Relaxed structures: monolayer GaS on Mg(0001)

The learned potential PET-MAD placed the sheet on the contact. DFT then relaxed the sheet and the contact's outer planes.

The sheet on a slab of the contact (Ga14Mg36S14), relaxed in r2SCAN+rVV10:
64
Lattice="-1.788 9.2905 0 -7.1519 -6.1937 0 0 0 29.5657" pbc="T T F"
Mg -6.556 -4.473 6.675
Mg -4.172 -2.409 6.675
Mg -7.152 -1.376 6.675
Mg -1.788 -0.344 6.675
Mg -4.768 0.688 6.675
Mg -7.748 1.72 6.675
Mg -2.384 2.753 6.675
Mg -5.364 3.785 6.675
Mg -2.98 5.85 6.675
Mg -4.768 -4.129 9.325
Mg -2.384 -2.065 9.325
Mg -5.364 -1.032 9.325
Mg 0 0 9.325
Mg -2.98 1.032 9.325
Mg -5.96 2.065 9.325
Mg -0.596 3.097 9.325
Mg -3.576 4.129 9.325
Mg -1.192 6.194 9.325
Mg -6.556 -4.473 11.92
Mg -4.172 -2.409 11.92
Mg -7.152 -1.376 11.92
Mg -1.788 -0.344 11.92
Mg -4.768 0.688 11.92
Mg -7.748 1.72 11.92
Mg -2.384 2.753 11.92
Mg -5.364 3.785 11.92
Mg -2.98 5.85 11.92
Mg -2.387 -2.065 14.644
Mg -5.368 -1.037 14.58
Mg -8.342 0.009 14.587
Mg -0.005 0.005 14.582
Mg -2.987 1.031 14.572
Mg -5.959 2.065 14.557
Mg -0.596 3.098 14.566
Mg -3.568 4.13 14.585
Mg -6.551 5.154 14.582
S -6.036 -2.061 18.226
S -2.46 -2.063 18.205
S -7.825 1.031 18.224
S -4.248 1.035 18.227
S -0.671 1.034 18.225
S -6.037 4.131 18.225
S -2.462 4.129 18.231
Ga -6.033 -4.127 19.31
Ga -7.823 -1.03 19.311
Ga -4.244 -1.034 19.305
Ga -6.039 2.065 19.31
Ga -2.461 2.063 19.311
Ga -4.25 5.17 19.305
Ga -2.464 8.257 19.305
Ga -6.042 -4.13 21.748
Ga -7.826 -1.034 21.747
Ga -4.251 -1.033 21.745
Ga -6.04 2.064 21.748
Ga -2.462 2.067 21.748
Ga -4.254 5.163 21.745
Ga -2.466 8.256 21.746
S -6.038 -2.065 22.823
S -2.465 -2.064 22.823
S -7.828 1.032 22.82
S -4.251 1.033 22.819
S -0.676 1.03 22.822
S -6.04 4.13 22.821
S -2.465 4.132 22.82

The sheet on a slab of the contact (Ga14Mg45S14), relaxed in r2SCAN+rVV10:
73
Lattice="-1.788 9.2905 0 -7.1519 -6.1937 0 0 0 32.1681" pbc="T T F"
Mg -4.768 -4.129 6.793
Mg -2.384 -2.065 6.793
Mg -5.364 -1.032 6.793
Mg 0 0 6.793
Mg -2.98 1.032 6.793
Mg -5.96 2.065 6.793
Mg -0.596 3.097 6.793
Mg -3.576 4.129 6.793
Mg -1.192 6.194 6.793
Mg -6.556 -4.473 9.395
Mg -4.172 -2.409 9.395
Mg -7.152 -1.376 9.395
Mg -1.788 -0.344 9.395
Mg -4.768 0.688 9.395
Mg -7.748 1.72 9.395
Mg -2.384 2.753 9.395
Mg -5.364 3.785 9.395
Mg -2.98 5.85 9.395
Mg -4.768 -4.129 11.949
Mg -2.384 -2.065 11.949
Mg -5.364 -1.032 11.949
Mg 0 0 11.949
Mg -2.98 1.032 11.949
Mg -5.96 2.065 11.949
Mg -0.596 3.097 11.949
Mg -3.576 4.129 11.949
Mg -1.192 6.194 11.949
Mg -6.556 -4.473 14.506
Mg -4.172 -2.409 14.506
Mg -7.152 -1.376 14.506
Mg -1.788 -0.344 14.506
Mg -4.768 0.688 14.506
Mg -7.748 1.72 14.506
Mg -2.384 2.753 14.506
Mg -5.364 3.785 14.506
Mg -2.98 5.85 14.506
Mg -7.742 -3.104 17.124
Mg -2.382 -2.053 17.118
Mg 0.001 0 17.093
Mg -2.984 1.04 17.115
Mg -5.969 2.064 17.117
Mg -3.576 4.13 17.103
Mg -6.547 5.163 17.124
Mg -1.198 6.188 17.121
Mg -5.366 -1.03 17.166
S -5.449 -0.942 20.747
S -7.244 -4.035 20.751
S -1.877 -0.944 20.755
S -7.235 2.156 20.758
S -3.663 2.156 20.764
S -5.453 5.249 20.754
S -1.876 5.253 20.763
Ga -5.453 -3.007 21.835
Ga -7.234 0.089 21.838
Ga -3.663 0.088 21.838
Ga -0.085 0.094 21.835
Ga -5.452 3.19 21.842
Ga -1.874 3.187 21.842
Ga -3.667 6.286 21.84
Ga -5.452 -3.007 24.277
Ga -7.234 0.092 24.273
Ga -3.663 0.093 24.272
Ga -0.089 0.09 24.274
Ga -5.447 3.189 24.275
Ga -1.874 3.188 24.274
Ga -3.663 6.282 24.274
S -7.24 -4.04 25.349
S -5.45 -0.942 25.349
S -1.877 -0.943 25.346
S -7.239 2.156 25.345
S -5.452 5.252 25.35
S -1.872 5.253 25.346
S -3.662 2.155 25.35
